Relaxed surfaces of BS (P63/mmc)

Miller indices refer to the conventional cell with roughly a = 3.0 Å, c = 13.6 Å. A slab's termination, or an adsorbate's site, needn't be the most stable one. Unless it was free, the lattice is the bulk crystal's, which may come from another functional.

A (0001) slab (4 B and 4 S atoms), relaxed in r2SCAN+rVV10:
8
Lattice="3.0355 0 0 -1.5177 2.6288 0 0 0 23.9458" pbc="T T F"
S 0 1.753 6.8
B 0 0 7.646
B 0 0 9.369
S 0 1.753 10.215
S 1.518 0.876 13.731
B 0 0 14.577
B 0 0 16.3
S 1.518 0.876 17.146
